Relaxed point defects in Cu2MgSiTe3S (Cm)

Each is one defect in a periodic cell, named by the atoms that it adds and removes. Nearby atoms may have rearranged, and its site needn't be the most stable one. Unless it was free, the lattice is the bulk crystal's, which may come from another functional.

One interstitial Si atom (Cu12Mg6S6Si7Te18, charge +1, atomic moments summing to 0.5 μB), relaxed in r2SCAN+rVV10:
49
Lattice="4.0777 8.3899 -5.6491 4.3084 8.3899 5.6504 8.3861 -8.3899 0.0013" pbc="T T T"
S 8.084 4.186 -4.369
S 12.332 -0.01 -4.16
Mg 10.215 4.169 -3.117
Si 6.381 4.186 -2.998
Si 10.571 0.011 -2.862
Mg 6.088 8.376 -2.937
Te 2.142 1.934 -1.536
Te 6.242 2.189 -1.468
Te 14.644 6.154 -1.511
Te 10.538 6.39 -1.497
Te 10.539 10.391 -1.488
Te 6.223 -2.178 -1.439
Te 10.415 -2.011 -1.381
Te 10.4 2.019 -1.369
Te 6.266 6.117 -1.39
Te 6.252 10.639 -1.382
Cu 8.43 6.503 -0.093
Cu 8.423 10.336 -0.088
Cu 8.395 -6.553 0.038
Cu 4.143 -2.296 0.05
Cu 8.286 -1.913 0.033
Cu 4.171 2.245 0.023
Cu 12.496 2.343 0.042
Cu 4.123 6.032 0.02
Cu 12.567 6.126 0.034
Cu 12.59 10.684 0.029
Cu 8.277 1.932 0.061
Cu 8.353 14.896 0.065
Te 8.589 -4.234 1.149
Te 4.451 8.381 1.063
S 8.47 8.415 1.112
Te 4.38 -0.008 1.222
Te 8.598 4.255 1.155
Te 12.91 8.405 1.178
Te 8.623 12.594 1.168
S 8.157 -0.001 1.255
S 3.987 4.138 1.269
S 12.393 4.238 1.293
Mg 10.324 0.018 2.401
Si 6.715 8.383 2.407
Mg 6.126 4.172 2.49
Mg 14.524 4.235 2.528
Mg 10.479 8.39 2.502
Si 6.486 0 2.642
Si 2.28 4.133 2.614
Si 10.662 4.271 2.62
Te 10.591 2.255 4.143
Te 6.432 6.442 4.127
Si 4.287 8.358 4.17

S in place of one Cu atom (Cu11Mg6S7Si6Te18, charge +1), loosely relaxed in r2SCAN+rVV10:
48
Lattice="4.0777 8.3899 -5.6491 4.3084 8.3899 5.6504 8.3861 -8.3899 0.0013" pbc="T T T"
S 8.08 4.217 -4.436
S 12.18 -0.606 -4.034
Mg 10.299 4.18 -3.347
Mg 6.133 8.547 -3.193
Si 6.424 4.239 -3.011
Si 10.373 -0.054 -2.939
Te 10.524 2.033 -1.557
Te 10.453 6.353 -1.576
Te 6.222 -2.13 -1.482
Te 2.265 2.087 -1.549
Te 6.378 2.258 -1.454
Te 14.599 6.237 -1.525
Te 6.292 6.258 -1.523
Te 10.415 -2.008 -1.364
Te 10.541 10.351 -1.437
Te 6.333 10.685 -1.442
Cu 12.491 6.131 -0.069
Cu 8.368 6.46 -0.062
Cu 12.703 10.737 -0.097
Cu 4.131 -2.251 0.007
Cu 8.277 -1.805 0.011
Cu 8.481 1.877 -0.018
Cu 4.279 2.378 -0.021
Cu 12.582 2.351 -0.029
Cu 4.214 6.126 -0.042
Cu 8.426 10.153 -0.031
Cu 8.25 14.592 -0.034
S 0.613 1.158 0.642
Te 8.774 -4.235 0.973
Te 4.512 0.07 1.129
Te 4.412 8.448 1.135
Te 12.748 8.427 1.101
Te 8.588 4.2 1.155
S 12.334 4.251 1.21
Te 8.601 12.407 1.246
S 8.299 0.034 1.33
S 4.111 4.258 1.273
S 8.185 8.313 1.285
Mg 14.426 4.299 2.463
Mg 10.312 8.48 2.511
Si 6.538 0.018 2.618
Mg 10.41 0.189 2.627
Si 2.367 4.245 2.587
Mg 6.189 4.207 2.596
Si 10.648 4.264 2.614
Si 6.456 8.397 2.631
Te 10.81 2.388 4.241
Te 6.33 6.437 4.253

S in place of one Mg atom (Cu12Mg5S7Si6Te18, charge +2), relaxed in r2SCAN+rVV10:
48
Lattice="4.0777 8.3899 -5.6491 4.3084 8.3899 5.6504 8.3861 -8.3899 0.0013" pbc="T T T"
S 12.067 -0.033 -4.584
S 8.128 4.163 -4.422
Mg 10.27 4.162 -3.161
Si 10.554 -0.01 -3.063
Si 6.416 4.268 -3.096
S 5.838 8.437 -2.735
Te 10.545 -1.98 -1.498
Te 2.091 1.981 -1.466
Te 10.551 1.968 -1.503
Te 10.51 6.399 -1.545
Te 10.492 10.355 -1.54
Te 6.308 -2.162 -1.409
Te 6.325 2.397 -1.366
Te 14.649 5.991 -1.437
Te 6.363 6.308 -1.414
Te 6.348 10.506 -1.373
Cu 8.325 -6.545 -0.064
Cu 8.358 14.886 -0.075
Cu 4.194 -2.278 0.036
Cu 8.456 -1.885 -0.035
Cu 8.467 1.874 -0.028
Cu 4.168 2.245 0.009
Cu 12.605 2.292 0.033
Cu 4.233 6.115 -0.012
Cu 12.531 6.077 -0.009
Cu 8.462 6.544 -0.004
Cu 8.458 10.236 0.019
Cu 12.524 10.637 -0.013
Te 8.639 -4.226 1.086
Te 4.556 -0.002 1.14
Te 8.636 4.219 1.127
Te 8.637 12.591 1.13
S 8.371 -0.005 1.244
S 4.049 4.187 1.227
Te 4.463 8.386 1.198
Te 12.762 8.364 1.168
S 12.401 4.195 1.287
S 8.305 8.387 1.337
Si 6.626 -0.012 2.539
Si 2.309 4.103 2.521
Mg 6.181 4.204 2.501
Mg 14.543 4.201 2.532
Mg 10.416 -0.067 2.608
Si 10.671 4.249 2.635
Si 6.543 8.386 2.652
Mg 10.389 8.507 2.661
Te 10.542 2.241 4.179
Te 6.431 6.391 4.19

S in place of one Mg atom (Cu12Mg5S7Si6Te18, charge -2), loosely relaxed in r2SCAN+rVV10:
48
Lattice="4.0777 8.3899 -5.6491 4.3084 8.3899 5.6504 8.3861 -8.3899 0.0013" pbc="T T T"
S 8.099 4.095 -4.352
S 12.327 -0.022 -4.269
S 7.293 7.573 -3.472
Si 10.586 0.011 -3.099
Mg 10.248 4.225 -3.133
Si 6.412 4.228 -2.975
Te 6.31 10.446 -1.635
Te 10.405 -1.967 -1.521
Te 10.518 1.993 -1.511
Te 6.322 2.24 -1.463
Te 10.372 6.488 -1.532
Te 10.481 10.405 -1.504
Te 2.082 2.016 -1.425
Te 14.628 6.163 -1.396
Te 6.157 -2.315 -1.337
Te 6.202 6.115 -1.341
Cu 12.678 2.371 -0.108
Cu 12.44 6.078 -0.054
Cu 8.305 10.281 -0.052
Cu 8.331 -1.879 -0.029
Cu 8.444 1.881 -0.048
Cu 4.177 2.606 -0.049
Cu 4.047 6.16 -0.009
Cu 12.544 10.611 -0.009
Cu 8.37 -6.541 0.113
Cu 8.294 6.484 0.079
Cu 8.316 14.929 0.054
Cu 3.752 -2.201 0.475
Te 4.902 0.281 0.77
Te 4.488 8.468 1.135
Te 8.672 12.579 1.142
Te 8.641 -4.169 1.188
Te 8.698 4.183 1.166
Te 12.715 8.354 1.2
S 8.464 0.011 1.274
S 12.442 4.188 1.253
S 8.268 8.415 1.316
S 4.003 4.342 1.36
Si 6.694 0.077 2.539
Mg 14.594 4.19 2.476
Mg 6.206 4.258 2.486
Mg 10.526 -0.03 2.595
Si 6.536 8.426 2.648
Si 2.293 4.153 2.729
Si 10.758 4.164 2.671
Mg 10.339 8.318 2.692
Te 10.627 2.176 4.247
Te 6.362 6.45 4.189

S in place of one Mg atom (Cu12Mg5S7Si6Te18, charge -4), loosely relaxed in r2SCAN+rVV10:
48
Lattice="4.0777 8.3899 -5.6491 4.3084 8.3899 5.6504 8.3861 -8.3899 0.0013" pbc="T T T"
Cu 7.356 6.194 -5.111
S 7.993 4.128 -4.377
S 12.372 -0.029 -4.258
S 7.248 7.592 -3.386
Mg 10.206 4.22 -3.301
Si 10.606 -0.007 -3.13
Si 6.375 4.271 -2.916
Te 10.444 6.443 -1.672
Te 10.409 -2.019 -1.597
Te 10.481 2.039 -1.625
Te 10.528 10.443 -1.638
Te 6.326 10.448 -1.456
Te 2.061 2.074 -1.357
Te 6.305 2.284 -1.384
Te 6.185 -2.384 -1.294
Te 14.665 6.146 -1.283
Te 6.217 6.124 -1.197
Cu 8.477 1.881 -0.07
Cu 12.567 2.29 -0.084
Cu 8.382 -1.903 -0.047
Cu 4.127 2.615 0.025
Cu 3.986 6.15 0.022
Cu 12.43 6.076 -0.041
Cu 8.458 6.444 0.015
Cu 8.473 10.225 -0.047
Cu 12.515 10.614 -0.021
Cu 8.48 14.932 0.039
Cu 8.425 -6.512 0.21
Te 4.777 0.235 0.727
S 8.397 0.006 1.226
Te 12.434 0.054 1.158
Te 8.751 4.155 1.166
S 12.413 4.163 1.247
S 8.872 8.332 1.153
Te 12.722 8.361 1.213
Te 8.671 12.557 1.169
Te 8.693 -4.141 1.264
S 3.986 4.341 1.438
Si 6.669 8.655 2.244
Si 6.613 0.075 2.45
Mg 14.567 4.099 2.48
Mg 6.242 4.366 2.451
Mg 10.311 -0.055 2.711
Si 10.774 4.126 2.694
Si 2.31 4.136 2.841
Mg 10.503 8.304 2.847
Te 6.372 6.587 4.003
Te 10.653 2.174 4.325

S in place of one Mg atom (Cu12Mg5S7Si6Te18, charge -1, atomic moments summing to 0.7 μB), loosely relaxed in r2SCAN+rVV10:
48
Lattice="4.0777 8.3899 -5.6491 4.3084 8.3899 5.6504 8.3861 -8.3899 0.0013" pbc="T T T"
S 8.097 4.16 -4.351
S 12.308 -0.013 -4.288
S 7.053 7.654 -3.397
Si 10.586 0.017 -3.092
Mg 10.282 4.198 -3.143
Si 6.384 4.144 -3.007
Te 6.31 10.501 -1.615
Te 10.441 -1.976 -1.526
Te 10.509 1.988 -1.496
Te 10.42 6.457 -1.521
Te 10.486 10.388 -1.472
Te 6.186 -2.316 -1.357
Te 2.076 2.008 -1.445
Te 6.327 2.187 -1.442
Te 6.271 6.092 -1.413
Te 14.638 6.18 -1.408
Cu 12.663 2.379 -0.107
Cu 4.169 2.557 -0.068
Cu 8.358 -1.895 -0.041
Cu 8.448 1.861 -0.012
Cu 12.482 6.121 -0.009
Cu 4.094 6.165 -0.015
Cu 8.339 6.467 0.046
Cu 8.3 10.272 -0.048
Cu 12.57 10.681 -0.019
Cu 8.315 14.945 0.036
Cu 8.364 -6.539 0.093
Cu 3.648 -2.102 0.59
Te 4.868 0.223 0.838
Te 4.492 8.468 1.119
Te 8.658 12.572 1.119
Te 8.669 -4.179 1.168
Te 8.686 4.17 1.168
Te 12.729 8.408 1.195
S 8.429 -0.018 1.284
S 12.434 4.204 1.25
S 4.051 4.322 1.336
S 8.261 8.395 1.288
Mg 6.222 4.234 2.532
Mg 14.583 4.187 2.469
Mg 10.513 -0.019 2.583
Si 6.698 0.058 2.595
Mg 10.34 8.284 2.643
Si 6.539 8.419 2.633
Si 2.316 4.183 2.705
Si 10.759 4.175 2.66
Te 10.633 2.19 4.225
Te 6.367 6.453 4.193

S in place of one Si atom (Cu12Mg6S7Si5Te18, charge +2), loosely relaxed in r2SCAN+rVV10:
48
Lattice="4.0777 8.3899 -5.6491 4.3084 8.3899 5.6504 8.3861 -8.3899 0.0013" pbc="T T T"
S 12.441 -0.04 -4.587
S 8.142 4.219 -4.358
Mg 6.075 8.371 -3.173
Mg 10.277 4.19 -3.093
Si 6.405 4.198 -3.02
S 10.799 0.008 -2.939
Te 6.259 -2.176 -1.526
Te 2.149 1.957 -1.467
Te 6.282 2.188 -1.507
Te 6.251 6.174 -1.467
Te 14.718 6.158 -1.491
Te 6.234 10.595 -1.503
Te 10.512 6.412 -1.401
Te 10.458 10.372 -1.402
Te 10.375 -1.95 -1.26
Te 10.361 2.061 -1.246
Cu 8.409 -6.54 -0.097
Cu 8.47 14.829 -0.07
Cu 4.198 -2.305 0.009
Cu 4.216 2.27 0.006
Cu 12.525 2.346 -0.016
Cu 4.137 6.046 -0.015
Cu 12.615 6.099 0.027
Cu 8.348 6.513 -0.041
Cu 8.303 10.283 -0.029
Cu 12.553 10.71 0.03
Cu 8.217 -1.904 0.094
Cu 8.226 1.891 0.12
Te 12.911 8.411 1.042
Te 8.666 -4.213 1.095
Te 8.72 4.206 1.08
Te 4.475 8.4 1.132
Te 4.476 -0.012 1.176
S 8.233 8.386 1.24
Te 8.63 12.57 1.166
S 8.221 -0.011 1.349
S 4.073 4.158 1.256
S 12.521 4.209 1.296
Mg 10.425 8.407 2.408
Mg 10.426 0.004 2.529
Mg 6.213 4.141 2.478
Si 2.353 4.19 2.603
Si 10.785 4.204 2.615
Mg 14.61 4.252 2.629
Si 6.528 8.38 2.604
Si 6.503 -0.004 2.694
Te 6.479 6.36 4.134
Te 10.599 2.244 4.169

S in place of one Si atom (Cu12Mg6S7Si5Te18, charge +1, atomic moments summing to 0.8 μB), loosely relaxed in r2SCAN+rVV10:
48
Lattice="4.0777 8.3899 -5.6491 4.3084 8.3899 5.6504 8.3861 -8.3899 0.0013" pbc="T T T"
S 4.257 8.357 -4.75
S 8.149 4.206 -4.361
Mg 6.071 8.378 -3.204
Mg 10.263 4.138 -3.066
Si 6.415 4.206 -3.018
S 10.583 0.03 -2.805
Te 2.204 2.051 -1.562
Te 6.312 -2.178 -1.489
Te 6.296 2.205 -1.482
Te 14.725 6.141 -1.465
Te 6.251 6.19 -1.474
Te 6.25 10.567 -1.481
Te 10.496 6.391 -1.414
Te 10.47 10.381 -1.422
Te 10.374 -1.947 -1.276
Te 10.335 1.989 -1.223
Cu 8.506 -6.508 -0.151
Cu 8.542 14.825 -0.143
Cu 4.229 -2.312 -0.003
Cu 4.21 2.272 0.005
Cu 12.541 2.309 0
Cu 4.153 6.06 0.007
Cu 12.609 6.1 0.018
Cu 8.344 6.525 -0.047
Cu 8.333 10.287 -0.018
Cu 12.579 10.695 0.016
Cu 8.278 -1.915 0.139
Cu 8.227 1.889 0.163
Te 8.677 4.235 1.129
Te 12.804 8.404 1.082
Te 8.666 12.588 1.131
Te 8.624 -4.249 1.152
Te 4.477 -0.014 1.168
Te 4.45 8.388 1.163
S 8.23 8.392 1.235
S 4.017 4.163 1.259
S 12.455 4.195 1.275
S 8.217 -0.017 1.38
Mg 6.181 4.129 2.443
Mg 14.599 4.327 2.5
Mg 10.367 8.407 2.467
Mg 10.4 -0.002 2.575
Si 2.31 4.166 2.631
Si 10.74 4.213 2.634
Si 6.53 8.403 2.597
Si 6.494 -0.01 2.694
Te 6.54 6.351 4.077
Te 10.633 2.242 4.188

Te in place of one Cu atom (Cu11Mg6S6Si6Te19, charge +1), loosely relaxed in r2SCAN+rVV10:
48
Lattice="4.0777 8.3899 -5.6491 4.3084 8.3899 5.6504 8.3861 -8.3899 0.0013" pbc="T T T"
S 8.079 4.252 -4.428
S 3.792 7.654 -3.843
Mg 10.248 4.137 -3.29
Mg 6.156 8.429 -3.077
Si 6.415 4.223 -3.02
Si 10.388 -0.1 -2.857
Te 2.461 2.224 -1.77
Te 10.47 6.345 -1.59
Te 6.174 -2.096 -1.5
Te 10.516 2.015 -1.51
Te 6.441 2.227 -1.49
Te 6.261 6.182 -1.463
Te 14.581 6.199 -1.53
Te 10.526 10.339 -1.426
Te 6.307 10.642 -1.409
Te 10.339 -2.049 -1.281
Cu 8.386 6.399 -0.11
Cu 12.644 10.761 -0.057
Cu 4.132 -2.211 0.034
Cu 8.191 -1.808 -0.003
Cu 8.489 1.863 0.034
Cu 12.561 2.343 0.007
Cu 4.384 2.394 -0.004
Cu 4.158 6.107 0.002
Cu 12.486 6.143 -0.041
Cu 8.412 10.126 -0.034
Cu 8.228 14.692 -0.034
Te 0.744 1.225 0.301
Te 8.734 -4.334 1.017
Te 12.812 8.432 1.105
Te 8.658 12.435 1.128
Te 4.5 0.094 1.168
Te 8.507 4.199 1.178
S 12.288 4.257 1.209
S 8.227 8.255 1.219
Te 4.423 8.443 1.156
S 8.301 -0.002 1.337
S 4.11 4.232 1.305
Mg 14.462 4.481 2.303
Mg 10.35 8.486 2.447
Si 6.546 0.015 2.618
Mg 10.412 0.18 2.64
Si 2.376 4.179 2.619
Si 10.587 4.315 2.586
Si 6.532 8.441 2.556
Mg 6.158 4.254 2.69
Te 10.69 2.446 4.194
Te 6.346 6.571 4.278

Te in place of one Mg atom (Cu12Mg5S6Si6Te19, charge +2), loosely relaxed in r2SCAN+rVV10:
48
Lattice="4.0777 8.3899 -5.6491 4.3084 8.3899 5.6504 8.3861 -8.3899 0.0013" pbc="T T T"
S 11.859 -0.056 -4.618
S 8.119 4.176 -4.413
Te 5.825 8.462 -3.298
Mg 10.253 4.182 -3.159
Si 6.42 4.194 -3.074
Si 10.382 -0.006 -3.02
Te 10.532 -1.977 -1.475
Te 10.538 1.984 -1.494
Te 10.51 6.388 -1.508
Te 10.504 10.374 -1.496
Te 6.348 -2.2 -1.41
Te 2.12 1.968 -1.429
Te 6.365 2.323 -1.377
Te 14.649 6.075 -1.448
Te 6.387 6.193 -1.43
Te 6.391 10.621 -1.386
Cu 8.374 14.839 -0.061
Cu 8.37 -6.544 -0.018
Cu 4.239 -2.299 0.016
Cu 8.466 -1.898 0.009
Cu 8.483 1.879 0.014
Cu 4.222 2.283 0.003
Cu 12.626 2.29 0.006
Cu 4.255 6.116 -0.033
Cu 12.54 6.073 0
Cu 8.45 6.53 0.016
Cu 8.463 10.234 0.045
Cu 12.562 10.675 -0.021
Te 8.646 -4.235 1.125
Te 4.627 0.004 1.119
S 4.058 4.207 1.233
Te 8.638 4.216 1.163
Te 4.481 8.39 1.176
Te 12.655 8.384 1.158
Te 8.617 12.581 1.172
S 8.345 -0.008 1.267
S 12.414 4.187 1.272
S 8.271 8.378 1.342
Si 2.327 4.183 2.549
Mg 6.175 4.214 2.533
Si 6.647 -0.004 2.626
Mg 10.434 -0.026 2.575
Si 10.706 4.235 2.638
Mg 14.518 4.188 2.567
Si 6.529 8.382 2.666
Mg 10.336 8.449 2.673
Te 10.587 2.24 4.179
Te 6.446 6.402 4.229

Te in place of one Mg atom (Cu12Mg5S6Si6Te19, charge +1, atomic moments summing to 0.7 μB), relaxed in r2SCAN+rVV10:
48
Lattice="4.0777 8.3899 -5.6491 4.3084 8.3899 5.6504 8.3861 -8.3899 0.0013" pbc="T T T"
S 11.771 -0.084 -4.77
S 8.126 4.167 -4.397
Mg 10.264 4.194 -3.155
Si 10.388 -0.015 -3.082
Te 5.46 8.468 -3.096
Si 6.436 4.191 -3.034
Te 10.551 -1.98 -1.504
Te 10.575 1.971 -1.524
Te 14.67 6.117 -1.47
Te 10.537 6.405 -1.519
Te 10.544 10.379 -1.519
Te 6.333 -2.184 -1.378
Te 2.141 1.95 -1.434
Te 6.365 2.284 -1.361
Te 6.372 6.174 -1.416
Te 6.405 10.673 -1.355
Cu 8.411 14.759 -0.073
Cu 8.397 -6.523 -0.012
Cu 8.484 -1.9 -0.022
Cu 8.514 1.88 -0.021
Cu 4.234 2.224 0.044
Cu 12.635 2.354 0.032
Cu 4.245 6.076 0
Cu 12.565 6.099 -0.012
Cu 8.467 6.527 -0.013
Cu 8.515 10.229 0.024
Cu 12.594 10.679 -0.031
Cu 4.231 -2.272 0.073
Te 8.66 -4.231 1.127
Te 8.659 4.219 1.132
Te 4.484 8.402 1.149
Te 4.547 -0.009 1.227
S 8.377 -0.008 1.246
S 4.047 4.178 1.244
Te 12.601 8.4 1.171
Te 8.647 12.548 1.193
S 12.42 4.234 1.296
S 8.264 8.374 1.315
Mg 6.187 4.205 2.498
Si 6.65 0 2.578
Mg 10.456 0.004 2.565
Si 2.333 4.178 2.586
Mg 14.541 4.167 2.561
Si 10.698 4.266 2.642
Si 6.529 8.375 2.646
Mg 10.292 8.444 2.684
Te 10.618 2.271 4.166
Te 6.471 6.388 4.202

Cu in place of one S atom (Cu13Mg6S5Si6Te18, charge +1), loosely relaxed in r2SCAN+rVV10:
48
Lattice="4.0777 8.3899 -5.6491 4.3084 8.3899 5.6504 8.3861 -8.3899 0.0013" pbc="T T T"
Cu 11.872 -0.038 -4.88
S 8.094 4.205 -4.378
Mg 5.751 8.383 -3.458
Mg 10.21 4.205 -3.098
Si 10.651 0.016 -2.971
Si 6.378 4.228 -3.021
Te 6.236 6.272 -1.564
Te 6.234 10.502 -1.563
Te 6.332 -2.17 -1.494
Te 2.22 1.961 -1.45
Te 6.326 2.218 -1.492
Te 10.471 -1.961 -1.398
Te 10.459 2.005 -1.424
Te 14.667 6.171 -1.44
Te 10.497 6.405 -1.437
Te 10.463 10.369 -1.409
Cu 8.463 -6.288 -0.21
Cu 8.502 14.635 -0.238
Cu 8.332 6.506 -0.064
Cu 8.287 10.27 -0.055
Cu 4.296 -2.293 0.03
Cu 8.355 -1.887 0.041
Cu 8.356 1.888 0.031
Cu 4.292 2.297 0.036
Cu 12.568 2.311 -0.018
Cu 4.199 6.078 -0.011
Cu 12.567 6.091 0.052
Cu 12.542 10.676 0.058
Te 8.624 4.213 1.145
Te 8.641 -4.185 1.19
Te 4.412 0.008 1.195
Te 4.421 8.399 1.169
S 8.196 8.383 1.243
Te 12.875 8.39 1.205
Te 8.561 12.56 1.194
S 8.183 0.007 1.308
S 4.067 4.198 1.275
S 12.428 4.178 1.288
Mg 10.339 0.001 2.531
Mg 6.182 4.148 2.539
Mg 10.337 8.417 2.468
Si 2.36 4.157 2.634
Si 10.707 4.216 2.624
Mg 14.507 4.227 2.603
Si 6.501 8.383 2.602
Si 6.47 0.005 2.675
Te 10.559 2.223 4.21
Te 6.553 6.392 4.172

Cu in place of one S atom (Cu13Mg6S5Si6Te18, charge -1), loosely relaxed in r2SCAN+rVV10:
48
Lattice="4.0777 8.3899 -5.6491 4.3084 8.3899 5.6504 8.3861 -8.3899 0.0013" pbc="T T T"
Cu 11.242 0.163 -4.727
S 8.176 4.177 -4.342
Mg 5.287 8.441 -3.616
Mg 10.276 4.054 -3.019
Si 6.397 4.23 -3.044
Si 10.872 -0.09 -2.555
Te 2.308 2.055 -1.643
Te 6.214 6.319 -1.641
Te 6.263 10.428 -1.571
Te 6.328 -2.152 -1.473
Te 6.351 2.244 -1.462
Te 14.808 6.139 -1.412
Te 10.543 6.349 -1.441
Te 10.567 10.321 -1.394
Te 10.409 -2.155 -1.208
Te 10.422 1.961 -1.17
Cu 8.661 -6.845 -0.249
Cu 8.324 6.514 -0.141
Cu 8.348 10.372 -0.054
Cu 4.267 2.246 0.031
Cu 12.656 2.316 0.039
Cu 4.259 6.017 0.024
Cu 12.65 6.154 0.041
Cu 4.28 -2.303 0.062
Cu 12.686 10.63 0.08
Cu 8.281 -2.092 0.19
Cu 8.303 1.849 0.204
Te 8.714 12.746 1.019
Te 8.634 -4.495 1.198
Te 8.59 4.262 1.177
Te 4.498 8.364 1.19
S 8.316 8.408 1.168
Te 4.374 -0.011 1.252
S 4.073 4.129 1.319
S 12.458 4.229 1.286
Te 13.012 8.373 1.346
S 8.206 -0.103 1.364
Mg 14.658 4.31 2.417
Si 6.647 8.389 2.55
Mg 10.41 8.448 2.495
Mg 10.387 -0.017 2.602
Mg 6.176 4.123 2.583
Si 10.713 4.244 2.623
Si 6.462 -0.046 2.675
Si 2.333 4.112 2.665
Te 6.582 6.411 4.119
Te 10.718 2.245 4.201
Cu 4.541 7.424 5.146

Cu in place of one Te atom (Cu13Mg6S6Si6Te17, charge -1), relaxed in r2SCAN+rVV10:
48
Lattice="4.0777 8.3899 -5.6491 4.3084 8.3899 5.6504 8.3861 -8.3899 0.0013" pbc="T T T"
S 12.377 -0.069 -4.586
S 8.29 4.054 -4.232
Si 10.644 0.405 -3.374
Mg 5.959 8.439 -3.054
Si 6.501 4.161 -3.016
Mg 10.369 3.321 -2.428
Te 14.674 6.281 -1.665
Te 2.218 2.051 -1.497
Te 6.274 6.164 -1.464
Te 10.469 6.216 -1.521
Te 6.301 -2.153 -1.374
Te 10.457 -1.73 -1.365
Te 6.629 2.237 -1.353
Te 10.381 10.303 -1.446
Te 5.997 10.672 -1.366
Cu 10.667 0.874 -1.217
Cu 8.364 14.788 -0.185
Cu 8.426 -6.478 -0.108
Cu 12.612 5.995 -0.143
Cu 4.365 2.198 -0.046
Cu 4.146 5.983 0.009
Cu 8.415 6.568 -0.036
Cu 8.197 10.283 -0.042
Cu 12.526 10.669 -0.045
Cu 4.234 -2.432 0.137
Cu 8.374 -1.95 0.13
Cu 9.165 2.138 0.084
Cu 11.763 2.328 0.262
Te 12.81 8.304 1.024
Te 4.613 8.372 1.1
Te 4.362 -0.051 1.23
S 8.118 0.056 1.24
Te 8.678 12.585 1.168
Te 8.467 -4.277 1.283
S 4.008 4.088 1.272
S 12.427 4.237 1.344
Te 8.617 4.32 1.254
S 8.355 8.425 1.3
Mg 10.401 0.204 2.127
Si 6.471 -0.1 2.65
Si 2.252 4.161 2.6
Mg 6.107 4.163 2.577
Mg 14.613 4.382 2.594
Si 6.628 8.402 2.635
Mg 10.482 8.463 2.597
Si 10.707 4.3 2.703
Te 10.592 2.212 4.112
Te 6.506 6.403 4.196

Cu in place of one Te atom (Cu13Mg6S6Si6Te17, charge -3), loosely relaxed in r2SCAN+rVV10:
48
Lattice="4.0777 8.3899 -5.6491 4.3084 8.3899 5.6504 8.3861 -8.3899 0.0013" pbc="T T T"
S 12.383 -0.005 -4.448
S 7.872 4.2 -4.213
Mg 6.543 8.434 -3.787
Mg 10.241 4.399 -3.428
Si 10.647 0.008 -3.128
Si 6.214 4.051 -2.816
Te 10.492 2.077 -1.697
Te 6.225 6.263 -1.596
Te 10.488 6.509 -1.649
Te 6.405 10.396 -1.624
Te 10.441 -1.963 -1.524
Te 2.107 1.952 -1.547
Te 14.723 6.128 -1.454
Te 6.176 1.906 -1.368
Te 10.581 10.402 -1.437
Te 6.064 -1.937 -0.41
Cu 12.619 2.166 -0.254
Cu 8.35 6.469 -0.156
Cu 8.354 -6.494 -0.092
Cu 8.437 1.84 -0.129
Cu 4.193 6.049 -0.052
Cu 12.508 6.082 -0.111
Cu 8.428 10.168 -0.032
Cu 8.416 14.825 0.008
Cu 12.622 10.807 0.063
Cu 8.549 -1.733 0.216
Cu 4.028 2.039 0.223
Cu 3.624 -2.1 0.446
Cu 4.889 -0.094 0.954
S 12.507 4.072 1.017
Te 8.649 4.184 0.998
Te 8.821 -4.179 1.147
Te 4.418 8.379 1.15
Te 12.809 8.387 1.136
S 4.117 4.116 1.232
Te 8.554 12.492 1.186
S 8.353 8.273 1.302
S 8.656 0.171 1.442
Si 6.61 0.182 2.372
Mg 6.286 4.097 2.445
Si 10.839 4.751 2.352
Mg 14.463 4.195 2.461
Si 6.562 8.356 2.548
Si 2.444 4.125 2.643
Mg 10.457 7.651 2.737
Mg 10.596 0.253 2.884
Te 6.378 6.349 4.07
Te 10.622 2.682 4.196

Cu in place of one Te atom (Cu13Mg6S6Si6Te17, charge -2, atomic moments summing to 0.6 μB), loosely relaxed in r2SCAN+rVV10:
48
Lattice="4.0777 8.3899 -5.6491 4.3084 8.3899 5.6504 8.3861 -8.3899 0.0013" pbc="T T T"
S 12.375 -0.002 -4.432
S 7.884 4.15 -4.243
Mg 6.531 8.443 -3.763
Mg 10.24 4.331 -3.405
Si 10.639 0.012 -3.115
Si 6.217 4.065 -2.84
Te 10.497 2.067 -1.667
Te 10.477 6.466 -1.655
Te 6.247 6.272 -1.619
Te 6.396 10.417 -1.628
Te 10.465 -1.96 -1.525
Te 2.088 1.968 -1.534
Te 14.721 6.139 -1.46
Te 10.532 10.368 -1.496
Te 6.186 1.947 -1.356
Te 6.128 -1.876 -0.451
Cu 12.625 2.181 -0.23
Cu 8.347 -6.494 -0.06
Cu 8.445 1.866 -0.12
Cu 4.214 6.055 -0.066
Cu 12.516 6.067 -0.12
Cu 8.351 6.473 -0.148
Cu 8.416 10.165 -0.034
Cu 12.571 10.744 0.034
Cu 8.394 14.833 0.026
Cu 8.604 -1.743 0.21
Cu 4.036 2.093 0.173
Cu 3.701 -2.167 0.416
Cu 4.893 -0.054 0.885
S 12.474 4.087 1.045
Te 8.651 4.202 1.022
Te 4.438 8.381 1.15
Te 12.802 8.36 1.138
Te 8.813 -4.178 1.152
S 4.137 4.146 1.242
Te 8.551 12.491 1.175
S 8.347 8.281 1.304
S 8.618 0.172 1.421
Si 6.601 0.1 2.375
Si 10.808 4.672 2.434
Mg 6.294 4.139 2.475
Mg 14.459 4.206 2.458
Si 2.448 4.143 2.639
Si 6.565 8.369 2.565
Mg 10.444 7.748 2.721
Mg 10.584 0.231 2.844
Te 6.381 6.381 4.125
Te 10.607 2.624 4.216
